Relaxed structures from a DFT study of these cases:
- H2 adsorbed on a full inhibitor layer of butanal (bound by butanal → C4H7O* + ½ H2; 3.8 per nm²) on bare Ru(0001)
- the reaction C4H7O* + H2 → butanal + H* at a full inhibitor layer of butanal (bound by butanal → C4H7O* + ½ H2; 3.8 per nm²) on bare Ru(0001)

They can include metastable forms and reference structures, such as a clean host or a free molecule. Learned potentials proposed many of the starting structures, and made any amorphous part.

A slab (C20H36O5Ru100), relaxed in r2SCAN+rVV10 with the first 50 atoms held:
161
Lattice="13.485 0 0 -6.7425 11.6784 0 0 0 27.5" pbc="T T F"
Ru 0 1.557 6
Ru 2.697 1.557 6
Ru 5.394 1.557 6
Ru 8.091 1.557 6
Ru 10.788 1.557 6
Ru -1.348 3.893 6
Ru 1.348 3.893 6
Ru 4.045 3.893 6
Ru 6.742 3.893 6
Ru 9.44 3.893 6
Ru -2.697 6.228 6
Ru 0 6.228 6
Ru 2.697 6.228 6
Ru 5.394 6.228 6
Ru 8.091 6.228 6
Ru -4.045 8.564 6
Ru -1.348 8.564 6
Ru 1.348 8.564 6
Ru 4.045 8.564 6
Ru 6.742 8.564 6
Ru -5.394 10.9 6
Ru -2.697 10.9 6
Ru 0 10.9 6
Ru 2.697 10.9 6
Ru 5.394 10.9 6
Ru 1.348 0.779 8.126
Ru 4.045 0.779 8.126
Ru 6.742 0.779 8.126
Ru 9.44 0.779 8.126
Ru 12.136 0.779 8.126
Ru 0 3.114 8.126
Ru 2.697 3.114 8.126
Ru 5.394 3.114 8.126
Ru 8.091 3.114 8.126
Ru 10.788 3.114 8.126
Ru -1.348 5.45 8.126
Ru 1.348 5.45 8.126
Ru 4.045 5.45 8.126
Ru 6.742 5.45 8.126
Ru 9.44 5.45 8.126
Ru -2.697 7.786 8.126
Ru 0 7.786 8.126
Ru 2.697 7.786 8.126
Ru 5.394 7.786 8.126
Ru 8.091 7.786 8.126
Ru -4.045 10.121 8.126
Ru -1.348 10.121 8.126
Ru 1.348 10.121 8.126
Ru 4.045 10.121 8.126
Ru 6.742 10.121 8.126
Ru 2.684 1.559 10.23
Ru 5.396 1.554 10.227
Ru 10.79 1.563 10.235
Ru -1.347 3.882 10.25
Ru 4.042 3.883 10.25
Ru 5.398 6.212 10.241
Ru 8.075 6.233 10.232
Ru -1.348 8.557 10.238
Ru 1.351 8.557 10.244
Ru 4.038 8.571 10.243
Ru -2.689 10.88 10.23
Ru -0.01 10.906 10.247
Ru 5.393 10.895 10.249
Ru -0.003 1.557 10.26
Ru 8.087 1.552 10.268
Ru 1.35 3.895 10.255
Ru 6.734 3.893 10.27
Ru 9.443 3.88 10.261
Ru -2.7 6.237 10.264
Ru 0.009 6.217 10.254
Ru 2.684 6.237 10.263
Ru -4.053 8.549 10.28
Ru 6.748 8.553 10.251
Ru -5.409 10.894 10.265
Ru 2.688 10.901 10.252
Ru 4 0.729 12.314
Ru 1.357 0.771 12.296
Ru 6.762 0.777 12.296
Ru 9.448 0.786 12.313
Ru 12.119 0.795 12.28
Ru 2.761 3.114 12.294
Ru 5.338 3.093 12.321
Ru 8.097 3.074 12.306
Ru 10.775 3.108 12.286
Ru -1.369 5.435 12.27
Ru 1.317 5.433 12.339
Ru 4.04 5.445 12.278
Ru 9.459 5.424 12.299
Ru 0.028 7.78 12.304
Ru 2.707 7.813 12.32
Ru 5.328 7.755 12.349
Ru 8.095 7.76 12.348
Ru -4.068 10.105 12.284
Ru -1.309 10.12 12.3
Ru 1.366 10.144 12.285
Ru 6.675 10.125 12.33
Ru 4.09 10.172 12.3
Ru -0.033 3.09 12.385
Ru 6.739 5.386 12.374
Ru -2.659 7.756 12.375
H 8.109 0.019 13.398
O 3.934 2.798 14.135
C 8.085 6.05 14.145
O 5.275 9.94 14.095
C 2.865 0.592 14.215
H 1.887 1.151 14.226
H 9.142 5.548 14.154
C 4.12 7.791 14.249
H -0.235 8.009 14.206
H 3.185 8.438 14.165
C -1.268 8.552 14.179
O 0.964 5.141 14.344
O -1.216 9.849 14.327
H -4.089 10.053 14.273
C 4 1.462 14.36
H 8.2 3.282 14.383
O 8.074 7.34 14.376
C 5.284 8.616 14.373
C -0.554 3.25 14.545
C 0.733 3.841 14.467
C 7.047 5.133 14.517
H -1.389 3.944 14.642
C -2.361 7.717 14.575
H 3.681 5.678 14.665
H 11.998 1.314 14.775
H 1.59 3.242 14.797
H -1.126 5.985 14.761
C -3.939 10.948 14.946
H 4.838 1.127 14.975
H 6.549 3.111 15.01
C 7.422 3.767 15.031
H -3.204 8.243 15.017
H 6.116 8.276 14.991
H 6.228 5.592 15.058
C 3.906 6.622 15.194
H 0.174 1.397 15.331
C -0.76 1.959 15.299
H -2.797 5.714 15.251
C -1.982 6.439 15.279
H -2.969 10.74 15.398
H -6.048 10.927 15.446
H 1.831 7.073 15.604
H 4.82 6.451 15.767
C -5.081 10.859 15.95
C 2.76 6.922 16.157
C 8.027 3.806 16.435
H 8.934 4.415 16.452
H -5.047 9.903 16.478
C -1.266 2.214 16.718
H 11.264 2.746 16.698
C -1.576 6.69 16.732
H 2.978 7.822 16.737
H -5.012 11.664 16.687
H 8.28 2.802 16.781
H 2.603 6.09 16.845
H -0.724 7.371 16.785
H 7.317 4.245 17.14
H -1.293 5.755 17.221
H 12.07 1.275 17.255
H -0.554 2.824 17.279
H -2.399 7.136 17.295

A slab (C24H42O6Ru100), relaxed in r2SCAN+rVV10 with the first 50 atoms held:
172
Lattice="13.485 0 0 -6.7425 11.6784 0 0 0 27.5" pbc="T T F"
Ru 0 1.557 6
Ru 2.697 1.557 6
Ru 5.394 1.557 6
Ru 8.091 1.557 6
Ru 10.788 1.557 6
Ru -1.349 3.893 6
Ru 1.348 3.893 6
Ru 4.045 3.893 6
Ru 6.742 3.893 6
Ru 9.439 3.893 6
Ru -2.697 6.229 6
Ru 0 6.229 6
Ru 2.697 6.229 6
Ru 5.394 6.229 6
Ru 8.091 6.229 6
Ru -4.046 8.564 6
Ru -1.349 8.564 6
Ru 1.348 8.564 6
Ru 4.045 8.564 6
Ru 6.742 8.564 6
Ru -5.394 10.9 6
Ru -2.697 10.9 6
Ru 0 10.9 6
Ru 2.697 10.9 6
Ru 5.394 10.9 6
Ru 1.348 0.779 8.126
Ru 4.045 0.779 8.126
Ru 6.742 0.779 8.126
Ru 9.439 0.779 8.126
Ru 12.136 0.779 8.126
Ru 0 3.114 8.126
Ru 2.697 3.114 8.126
Ru 5.394 3.114 8.126
Ru 8.091 3.114 8.126
Ru 10.788 3.114 8.126
Ru -1.349 5.45 8.126
Ru 1.348 5.45 8.126
Ru 4.045 5.45 8.126
Ru 6.742 5.45 8.126
Ru 9.439 5.45 8.126
Ru -2.697 7.786 8.126
Ru 0 7.786 8.126
Ru 2.697 7.786 8.126
Ru 5.394 7.786 8.126
Ru 8.091 7.786 8.126
Ru -4.046 10.121 8.126
Ru -1.349 10.121 8.126
Ru 1.348 10.121 8.126
Ru 4.045 10.121 8.126
Ru 6.742 10.121 8.126
Ru 5.402 1.547 10.234
Ru 2.685 1.56 10.232
Ru 10.791 1.563 10.23
Ru 4.04 3.88 10.249
Ru 5.394 6.215 10.237
Ru 8.074 6.234 10.236
Ru -1.349 8.557 10.236
Ru 4.04 8.565 10.242
Ru 6.749 8.552 10.249
Ru -2.692 10.878 10.232
Ru -0.012 10.906 10.241
Ru 5.393 10.895 10.24
Ru -0.003 1.564 10.276
Ru 8.086 1.554 10.252
Ru -1.35 3.88 10.274
Ru 1.348 3.888 10.268
Ru 6.725 3.895 10.275
Ru 9.447 3.874 10.26
Ru -2.699 6.235 10.261
Ru 0.003 6.218 10.254
Ru 2.686 6.232 10.256
Ru -4.054 8.552 10.278
Ru 1.344 8.559 10.255
Ru -5.407 10.896 10.264
Ru 2.688 10.903 10.25
Ru 4.005 0.723 12.314
Ru 1.355 0.769 12.298
Ru 6.748 0.78 12.271
Ru 12.144 0.783 12.271
Ru 2.758 3.111 12.308
Ru 5.331 3.085 12.324
Ru 8.057 3.094 12.277
Ru -1.374 5.434 12.277
Ru 4.041 5.447 12.269
Ru 9.439 5.444 12.285
Ru 1.334 5.453 12.324
Ru 0.018 7.769 12.302
Ru 2.709 7.802 12.309
Ru 8.096 7.764 12.342
Ru -4.067 10.107 12.285
Ru -1.307 10.12 12.306
Ru 1.352 10.131 12.272
Ru 4.098 10.147 12.265
Ru 6.675 10.134 12.325
Ru 9.399 0.742 12.361
Ru -0.002 3.104 12.398
Ru 10.748 3.083 12.354
Ru 6.724 5.405 12.367
Ru -2.664 7.759 12.371
Ru 5.321 7.755 12.368
O 4.001 2.771 14.14
H 3.179 8.444 14.148
O 5.251 9.982 14.087
C 2.9 0.577 14.228
H 1.933 1.142 14.247
H 9.093 5.57 14.162
C 8.058 6.1 14.161
H -0.224 7.96 14.19
C -1.26 8.506 14.166
O 10.354 2.681 14.348
C 4.121 7.818 14.27
O -1.2 9.803 14.337
H -4.055 10.033 14.261
C 4.052 1.43 14.356
C 10.191 1.36 14.38
H 8.128 3.403 14.435
O 1.095 5.355 14.358
O 8.075 7.392 14.374
C 5.277 8.655 14.373
C 8.936 0.7 14.519
C 1.021 4.055 14.507
C 6.989 5.222 14.528
H -1.165 5.885 14.545
H 11.081 0.755 14.626
C -0.174 3.31 14.633
C -2.347 7.664 14.561
H 1.429 10.347 14.577
H 8.081 1.345 14.724
H -1.091 3.881 14.73
H 1.962 3.548 14.762
H 3.622 5.75 14.79
C -3.907 10.923 14.943
H 4.89 1.083 14.966
H -0.556 1.2 14.992
H 6.452 3.209 15.005
H 6.176 5.717 15.044
H -3.179 8.169 15.046
H 6.113 8.333 14.996
C 7.331 3.858 15.06
H -2.793 5.636 15.177
C -1.959 6.339 15.166
H 3.08 10.545 15.172
C 2.094 11.017 15.164
C 3.896 6.701 15.273
H -2.935 10.706 15.388
C -0.146 2.075 15.506
H -6.012 10.944 15.462
H 0.894 1.82 15.729
H 1.865 7.296 15.717
H 4.817 6.525 15.833
C -5.043 10.812 15.951
C 2.795 7.099 16.253
H -5.034 9.825 16.417
C 7.885 3.891 16.484
H 8.8 4.487 16.529
H 11.555 2.573 16.629
C -1.394 6.483 16.579
H -0.51 7.126 16.581
C 1.515 11.097 16.575
H 0.514 11.535 16.555
H -4.942 11.567 16.734
C -0.89 2.298 16.82
H 8.123 2.884 16.834
H 3.083 7.999 16.802
H -1.107 5.51 16.982
H 2.601 6.3 16.97
H 1.436 10.105 17.024
H 8.889 0.038 17.216
H 7.156 4.331 17.17
H -2.137 6.926 17.247
H 12.608 1.394 17.434
H -0.427 3.104 17.395

A slab (C20H36O5Ru100), relaxed in r2SCAN+rVV10 with the first 50 atoms held:
161
Lattice="13.485 0 0 -6.7425 11.6784 0 0 0 27.5" pbc="T T F"
Ru 0 1.557 6
Ru 2.697 1.557 6
Ru 5.394 1.557 6
Ru 8.091 1.557 6
Ru 10.788 1.557 6
Ru -1.349 3.893 6
Ru 1.348 3.893 6
Ru 4.045 3.893 6
Ru 6.742 3.893 6
Ru 9.439 3.893 6
Ru -2.697 6.229 6
Ru 0 6.229 6
Ru 2.697 6.229 6
Ru 5.394 6.229 6
Ru 8.091 6.229 6
Ru -4.046 8.564 6
Ru -1.349 8.564 6
Ru 1.348 8.564 6
Ru 4.045 8.564 6
Ru 6.742 8.564 6
Ru -5.394 10.9 6
Ru -2.697 10.9 6
Ru 0 10.9 6
Ru 2.697 10.9 6
Ru 5.394 10.9 6
Ru 1.348 0.779 8.126
Ru 4.045 0.779 8.126
Ru 6.742 0.779 8.126
Ru 9.439 0.779 8.126
Ru 12.136 0.779 8.126
Ru 0 3.114 8.126
Ru 2.697 3.114 8.126
Ru 5.394 3.114 8.126
Ru 8.091 3.114 8.126
Ru 10.788 3.114 8.126
Ru -1.349 5.45 8.126
Ru 1.348 5.45 8.126
Ru 4.045 5.45 8.126
Ru 6.742 5.45 8.126
Ru 9.439 5.45 8.126
Ru -2.697 7.786 8.126
Ru 0 7.786 8.126
Ru 2.697 7.786 8.126
Ru 5.394 7.786 8.126
Ru 8.091 7.786 8.126
Ru -4.046 10.121 8.126
Ru -1.349 10.121 8.126
Ru 1.348 10.121 8.126
Ru 4.045 10.121 8.126
Ru 6.742 10.121 8.126
Ru 2.684 1.559 10.23
Ru 5.397 1.554 10.227
Ru 10.79 1.563 10.235
Ru -1.347 3.882 10.249
Ru 4.043 3.883 10.25
Ru 5.399 6.211 10.241
Ru 8.075 6.232 10.233
Ru -1.347 8.557 10.237
Ru 1.352 8.557 10.244
Ru 4.038 8.571 10.243
Ru -2.689 10.88 10.23
Ru -0.009 10.906 10.248
Ru 5.393 10.894 10.248
Ru -0.002 1.557 10.26
Ru 8.087 1.552 10.268
Ru 1.35 3.895 10.256
Ru 6.734 3.893 10.27
Ru 9.443 3.88 10.261
Ru -2.7 6.238 10.263
Ru 0.01 6.217 10.254
Ru 2.684 6.236 10.263
Ru -4.053 8.549 10.279
Ru 6.749 8.553 10.251
Ru -5.409 10.893 10.265
Ru 2.688 10.901 10.251
Ru 4 0.729 12.315
Ru 1.357 0.769 12.295
Ru 6.763 0.776 12.297
Ru 9.449 0.786 12.313
Ru 12.118 0.794 12.279
Ru 2.761 3.113 12.294
Ru 5.337 3.092 12.322
Ru 8.098 3.074 12.306
Ru 10.775 3.108 12.286
Ru -1.369 5.435 12.269
Ru 1.318 5.431 12.341
Ru 4.041 5.445 12.278
Ru 9.459 5.425 12.298
Ru 0.029 7.78 12.304
Ru 2.708 7.813 12.32
Ru 5.328 7.754 12.349
Ru 8.095 7.76 12.348
Ru -4.068 10.105 12.284
Ru -1.309 10.12 12.301
Ru 1.366 10.144 12.285
Ru 6.676 10.126 12.33
Ru 4.091 10.172 12.3
Ru -0.034 3.09 12.386
Ru 6.74 5.385 12.375
Ru -2.658 7.756 12.373
H 8.11 0.021 13.398
O 3.941 2.798 14.135
C 8.088 6.05 14.145
O 5.273 9.939 14.096
C 2.87 0.593 14.22
H 1.894 1.151 14.233
H 9.146 5.552 14.151
C 4.12 7.79 14.248
H -0.23 8.011 14.203
H 3.184 8.437 14.164
C -1.265 8.553 14.176
O 0.978 5.126 14.345
O -1.214 9.849 14.328
H -4.079 10.054 14.276
C 4.007 1.462 14.36
H 8.204 3.273 14.37
O 8.073 7.34 14.376
C 5.283 8.615 14.373
C -0.555 3.247 14.543
C 0.737 3.826 14.462
C 7.055 5.129 14.519
H -1.383 3.948 14.649
C -2.355 7.713 14.569
H 3.683 5.675 14.659
H 11.922 1.359 14.805
H 1.589 3.221 14.794
H -1.099 5.995 14.75
H 4.848 1.126 14.971
H 6.566 3.109 15.034
C 7.441 3.765 15.031
H -3.199 8.232 15.017
H 6.116 8.276 14.991
C -3.932 10.948 14.951
H 6.235 5.583 15.063
H -2.771 5.694 15.215
C 3.905 6.619 15.19
H 0.13 1.347 15.255
C -0.774 1.956 15.291
C -1.967 6.432 15.263
H -2.961 10.742 15.402
H -6.04 10.915 15.45
H 1.83 7.074 15.591
H 4.818 6.449 15.766
C -5.072 10.856 15.955
C 2.755 6.915 16.149
C 8.082 3.81 16.419
H 8.997 4.408 16.406
H -5.033 9.904 16.487
C -1.175 2.209 16.744
C -1.583 6.67 16.724
H 2.972 7.81 16.737
H -5.009 11.666 16.687
H 8.335 2.806 16.766
H 11.386 2.791 16.795
H 2.589 6.078 16.829
H -0.747 7.371 16.795
H 7.398 4.263 17.14
H -1.285 5.735 17.204
H 12.145 1.269 17.275
H -0.395 2.768 17.266
H -2.424 7.09 17.282
